Relaxed structures: Sc3PdO

The outermost plane of Sc on both faces of a (100) film of Sc3PdO was replaced by In, Lu or Bi. The film has 30 atoms in its cell. They relaxed, at the in-plane lattice that an earlier step gave it.

A (100) film of Sc3PdO, about 9 Å thick (on the ordered crystal's own axes), relaxed in PBEsol:
30
Lattice="6.0281 0 0 0 8.769 0 0 0 21.3333" pbc="T T F"
Sc 5.008 0 6.614
Sc 1.02 4.384 6.614
O 3.169 0 7.664
O 2.859 4.384 7.664
Pd 0 2.192 7.803
Sc 3.014 2.192 7.752
Pd 0 6.577 7.803
Sc 3.014 6.577 7.752
Sc 1.237 0 8.749
Sc 4.791 4.384 8.749
Sc 4.226 0 9.543
Sc 1.802 4.384 9.543
O 0 0 10.667
Sc 0 2.192 10.667
Pd 3.014 2.192 10.667
O 0 4.384 10.667
Sc 0 6.577 10.667
Pd 3.014 6.577 10.667
Sc 1.802 0 11.79
Sc 4.226 4.384 11.79
Sc 4.791 0 12.584
Sc 1.237 4.384 12.584
Pd 0 2.192 13.53
Pd 0 6.577 13.53
Sc 3.014 2.192 13.581
Sc 3.014 6.577 13.581
O 2.859 0 13.669
O 3.169 4.384 13.669
Sc 1.02 0 14.719
Sc 5.008 4.384 14.719

A (100) film of Sc3PdO, about 9 Å thick (on the ordered crystal's own axes), relaxed in r2SCAN:
30
Lattice="6.0281 0 0 0 8.769 0 0 0 21.3333" pbc="T T F"
Sc 5.051 0 6.542
Sc 0.977 4.384 6.542
O 3.177 0 7.625
O 2.851 4.384 7.625
Sc 3.014 2.192 7.673
Sc 3.014 6.577 7.673
Pd 0 2.192 7.751
Pd 0 6.577 7.751
Sc 1.236 0 8.731
Sc 4.792 4.384 8.731
Sc 4.224 0 9.51
Sc 1.804 4.384 9.51
O 0 0 10.667
Sc 0 2.192 10.667
Pd 3.014 2.192 10.667
O 0 4.384 10.667
Sc 0 6.577 10.667
Pd 3.014 6.577 10.667
Sc 1.804 0 11.824
Sc 4.224 4.384 11.824
Sc 4.792 0 12.603
Sc 1.236 4.384 12.603
Pd 0 2.192 13.582
Pd 0 6.577 13.582
O 2.851 0 13.708
Sc 3.014 2.192 13.66
O 3.177 4.384 13.708
Sc 3.014 6.577 13.66
Sc 0.977 0 14.792
Sc 5.051 4.384 14.792

A (100) film of Sc3PdO, about 9 Å thick (on the ordered crystal's own axes), with In for the outermost Sc, relaxed in PBEsol:
30
Lattice="6.0281 0 0 0 8.769 0 0 0 21.1063" pbc="T T F"
In 5.33 0 6.323
In 0.698 4.384 6.323
Sc 3.014 2.192 7.473
Sc 3.014 6.577 7.473
O 2.963 0 7.66
Pd 0 2.192 7.74
O 3.065 4.384 7.66
Pd 0 6.577 7.74
Sc 1.221 0 8.728
Sc 4.807 4.384 8.728
Sc 4.211 0 9.337
Sc 1.817 4.384 9.337
O 0 0 10.553
Sc 0 2.192 10.553
Pd 3.014 2.192 10.553
O 0 4.384 10.553
Sc 0 6.577 10.553
Pd 3.014 6.577 10.553
Sc 1.817 0 11.77
Sc 4.211 4.384 11.77
Sc 4.807 0 12.378
Sc 1.221 4.384 12.378
O 3.065 0 13.446
Pd 0 2.192 13.367
O 2.963 4.384 13.446
Pd 0 6.577 13.367
Sc 3.014 2.192 13.634
Sc 3.014 6.577 13.634
In 0.698 0 14.784
In 5.33 4.384 14.784

A (100) film of Sc3PdO, about 9 Å thick (on the ordered crystal's own axes), with In for the outermost Sc, relaxed in r2SCAN:
30
Lattice="6.0281 0 0 0 8.769 0 0 0 21.1063" pbc="T T F"
In 5.34 0 6.25
In 0.688 4.384 6.25
Sc 3.014 2.192 7.401
Sc 3.014 6.577 7.401
O 2.953 0 7.625
O 3.075 4.384 7.625
Pd 0 2.192 7.695
Pd 0 6.577 7.695
Sc 1.223 0 8.712
Sc 4.805 4.384 8.712
Sc 4.206 0 9.307
Sc 1.822 4.384 9.307
O 0 0 10.553
Sc 0 2.192 10.553
Pd 3.014 2.192 10.553
O 0 4.384 10.553
Sc 0 6.577 10.553
Pd 3.014 6.577 10.553
Sc 1.822 0 11.799
Sc 4.206 4.384 11.799
Sc 4.805 0 12.394
Sc 1.223 4.384 12.394
Pd 0 2.192 13.412
Pd 0 6.577 13.412
O 3.075 0 13.482
O 2.953 4.384 13.482
Sc 3.014 2.192 13.706
Sc 3.014 6.577 13.706
In 0.688 0 14.856
In 5.34 4.384 14.856

A (100) film of Sc3PdO, about 9 Å thick (on the ordered crystal's own axes), with Lu for the outermost Sc, relaxed in PBEsol:
30
Lattice="6.0281 0 0 0 8.769 0 0 0 21.1063" pbc="T T F"
Lu 5.05 0 6.349
Lu 0.978 4.384 6.349
O 3.161 0 7.549
O 2.867 4.384 7.549
Pd 0 2.192 7.689
Sc 3.014 2.192 7.653
Pd 0 6.577 7.689
Sc 3.014 6.577 7.653
Sc 1.245 0 8.654
Sc 4.783 4.384 8.654
Sc 4.231 0 9.416
Sc 1.797 4.384 9.416
O 0 0 10.553
Sc 0 2.192 10.553
Pd 3.014 2.192 10.553
O 0 4.384 10.553
Sc 0 6.577 10.553
Pd 3.014 6.577 10.553
Sc 1.797 0 11.691
Sc 4.231 4.384 11.691
Sc 4.783 0 12.452
Sc 1.245 4.384 12.452
Pd 0 2.192 13.417
Pd 0 6.577 13.417
Sc 3.014 2.192 13.454
Sc 3.014 6.577 13.454
O 2.867 0 13.557
O 3.161 4.384 13.557
Lu 0.978 0 14.758
Lu 5.05 4.384 14.758

A (100) film of Sc3PdO, about 9 Å thick (on the ordered crystal's own axes), with Lu for the outermost Sc, relaxed in r2SCAN:
30
Lattice="6.0281 0 0 0 8.769 0 0 0 21.1063" pbc="T T F"
Lu 5.084 0 6.279
Lu 0.944 4.384 6.279
O 3.168 0 7.514
O 2.86 4.384 7.514
Pd 0 2.192 7.64
Sc 3.014 2.192 7.577
Pd 0 6.577 7.64
Sc 3.014 6.577 7.577
Sc 1.242 0 8.633
Sc 4.786 4.384 8.633
Sc 4.227 0 9.384
Sc 1.801 4.384 9.384
O 0 0 10.553
Sc 0 2.192 10.553
Pd 3.014 2.192 10.553
O 0 4.384 10.553
Sc 0 6.577 10.553
Pd 3.014 6.577 10.553
Sc 1.801 0 11.722
Sc 4.227 4.384 11.722
Sc 4.786 0 12.473
Sc 1.242 4.384 12.473
Pd 0 2.192 13.466
Sc 3.014 2.192 13.53
Pd 0 6.577 13.466
Sc 3.014 6.577 13.53
O 2.86 0 13.593
O 3.168 4.384 13.593
Lu 0.944 0 14.828
Lu 5.084 4.384 14.828

A (100) film of Sc3PdO, about 9 Å thick (on the ordered crystal's own axes), with Bi for the outermost Sc, relaxed in PBEsol:
30
Lattice="6.0281 0 0 0 8.769 0 0 0 21.1063" pbc="T T F"
Bi 5.476 0 6.171
Bi 0.552 4.384 6.171
Sc 3.014 2.192 7.376
Sc 3.014 6.577 7.376
O 2.925 0 7.721
O 3.103 4.384 7.721
Pd 0 2.192 7.75
Pd 0 6.577 7.75
Sc 1.179 0 8.696
Sc 4.849 4.384 8.696
Sc 4.203 0 9.298
Sc 1.825 4.384 9.298
O 0 0 10.553
Sc 0 2.192 10.553
Pd 3.014 2.192 10.553
O 0 4.384 10.553
Sc 0 6.577 10.553
Pd 3.014 6.577 10.553
Sc 1.825 0 11.809
Sc 4.203 4.384 11.809
Sc 4.849 0 12.41
Sc 1.179 4.384 12.41
O 3.103 0 13.385
Pd 0 2.192 13.356
O 2.925 4.384 13.385
Pd 0 6.577 13.356
Sc 3.014 2.192 13.731
Sc 3.014 6.577 13.731
Bi 0.552 0 14.936
Bi 5.476 4.384 14.936

A (100) film of Sc3PdO, about 9 Å thick (on the ordered crystal's own axes), with Bi for the outermost Sc, relaxed in r2SCAN:
30
Lattice="6.0281 0 0 0 8.769 0 0 0 21.1063" pbc="T T F"
Bi 5.49 0 6.094
Bi 0.538 4.384 6.094
Sc 3.014 2.192 7.279
Sc 3.014 6.577 7.279
O 2.904 0 7.686
Pd 0 2.192 7.719
O 3.124 4.384 7.686
Pd 0 6.577 7.719
Sc 1.173 0 8.672
Sc 4.855 4.384 8.672
Sc 4.193 0 9.26
Sc 1.835 4.384 9.26
O 0 0 10.553
Sc 0 2.192 10.553
Pd 3.014 2.192 10.553
O 0 4.384 10.553
Sc 0 6.577 10.553
Pd 3.014 6.577 10.553
Sc 1.835 0 11.847
Sc 4.193 4.384 11.847
Sc 4.855 0 12.434
Sc 1.173 4.384 12.434
O 3.124 0 13.42
Pd 0 2.192 13.388
O 2.904 4.384 13.42
Pd 0 6.577 13.388
Sc 3.014 2.192 13.827
Sc 3.014 6.577 13.827
Bi 0.538 0 15.013
Bi 5.49 4.384 15.013
